Relaxed structures: Fd-3m ZnGa2O4(111) on P63/mmc InGaO3(0001)

2 cells of ZnGa2O4(111) on 6 of InGaO3(0001), with [1-10] along [01-10]; the film is strained by −2.2% and −2.2% in the plane and +1.6% along its normal. The learned potential PET-MAD placed the film on the substrate, for up to three pairs of terminations. DFT then relaxed up to 6 Å on each side of the interface, with the rest of the substrate held and the rest of the film rigid, and the same atoms of each slab alone.

The strained slab of Fd-3m ZnGa2O4(111) alone (32 Ga, 64 O and 16 Zn atoms), relaxed in r2SCAN+rVV10:
112
Lattice="-4.9823 -2.8765 0 4.9823 -8.6296 0 0 0 33.6" pbc="T T F"
Ga -1.573 -1.073 7.235
Zn 0.133 -4.028 7.947
Zn 0.032 -9.607 7.992
O 1.875 -9.722 8.182
O 4.194 -8.383 8.181
O -0.806 -2.401 8.193
O -0.831 -5.474 8.348
O 1.867 -3.916 8.349
O -0.827 -8.118 8.376
O 1.766 -6.857 8.463
O -3.26 -3.905 8.476
Ga 0.066 -6.792 9.385
Ga -2.399 -5.395 9.383
Ga 2.561 -5.352 9.385
Ga 2.528 -8.176 9.543
Ga -2.429 -2.567 9.52
Ga 0.149 -1.078 9.52
O -1.581 -1.059 10.41
O -1.587 -6.801 10.512
O 0.99 -5.513 10.647
O 0.987 -8.149 10.674
O 3.275 -6.827 10.673
O -1.715 -3.918 10.674
O -4.02 -2.587 10.655
O 0.963 -2.372 10.675
Zn 0.06 -9.654 11.396
Zn 0.104 -3.977 11.366
Ga 1.727 -6.788 11.912
Ga -3.227 -3.961 11.932
Zn -1.578 -6.817 12.442
Zn -1.584 -1.053 12.48
O 2.503 -8.122 13.192
O 0.225 -6.81 13.192
O 2.5 -5.501 13.19
O -2.479 -5.245 13.192
O -2.483 -2.624 13.19
O 0.225 -1.057 13.192
O 0.083 -9.686 13.31
O 0.083 -3.933 13.31
Ga 0.911 -8.247 14.361
Ga 3.403 -6.811 14.359
Ga 0.913 -5.371 14.358
Ga -1.579 -3.934 14.359
Ga -4.069 -2.495 14.358
Ga 0.911 -2.494 14.361
O 1.741 -6.81 15.409
O -3.241 -3.934 15.409
O 1.6 -9.688 15.526
O -0.678 -8.376 15.528
O 4.307 -8.12 15.528
O -0.675 -5.244 15.528
O 1.6 -3.935 15.526
O -0.678 -2.623 15.528
Zn -1.578 -6.81 16.231
Zn -1.578 -1.057 16.231
Ga 0.082 -9.688 16.799
Ga 0.082 -3.935 16.799
Zn 1.741 -6.811 17.367
Zn -3.241 -3.934 17.367
O 0.842 -10.998 18.072
O 0.839 -8.378 18.07
O 3.546 -6.81 18.073
O 0.842 -5.245 18.072
O -1.436 -3.933 18.073
O 0.839 -2.624 18.07
O -1.578 -6.809 18.19
O -1.578 -1.056 18.19
Ga 1.742 -9.687 19.239
Ga -0.748 -8.248 19.238
Ga 4.232 -8.247 19.241
Ga -0.75 -5.371 19.241
Ga 1.742 -3.934 19.239
Ga -0.748 -2.495 19.238
O 0.08 -9.687 20.289
O 0.08 -3.934 20.289
O 2.644 -8.376 20.408
O -0.061 -6.812 20.406
O -2.339 -5.5 20.408
O 2.646 -5.244 20.409
O -2.336 -2.367 20.409
O -0.061 -1.058 20.406
Zn -3.234 -3.939 21.134
Zn 1.74 -6.804 21.179
Ga -1.563 -6.835 21.701
Ga -1.593 -1.031 21.677
Zn 0.059 -9.644 22.246
Zn 0.105 -3.969 22.211
O 1.879 -9.709 22.923
O 4.186 -8.376 22.922
O -0.823 -5.473 22.922
O 1.869 -3.917 22.925
O -0.797 -2.406 22.94
O -0.826 -8.11 22.955
O 1.754 -6.824 23.098
O -3.237 -3.935 23.18
Ga -2.363 -5.446 24.058
Ga -2.393 -2.428 24.08
Ga 0.019 -1.037 24.08
Ga 2.564 -8.229 24.244
Ga 0.105 -6.842 24.238
Ga 2.593 -5.405 24.237
O -1.601 -6.766 25.132
O -1.553 -1.098 25.119
O 0.991 -5.502 25.231
O 1 -8.158 25.261
O 3.279 -6.838 25.265
O -1.715 -3.903 25.397
O -4.005 -2.601 25.404
O 0.959 -2.36 25.404
Zn 0.129 -4.011 25.59
Zn 0.031 -9.599 25.66
Ga -3.24 -3.925 26.374
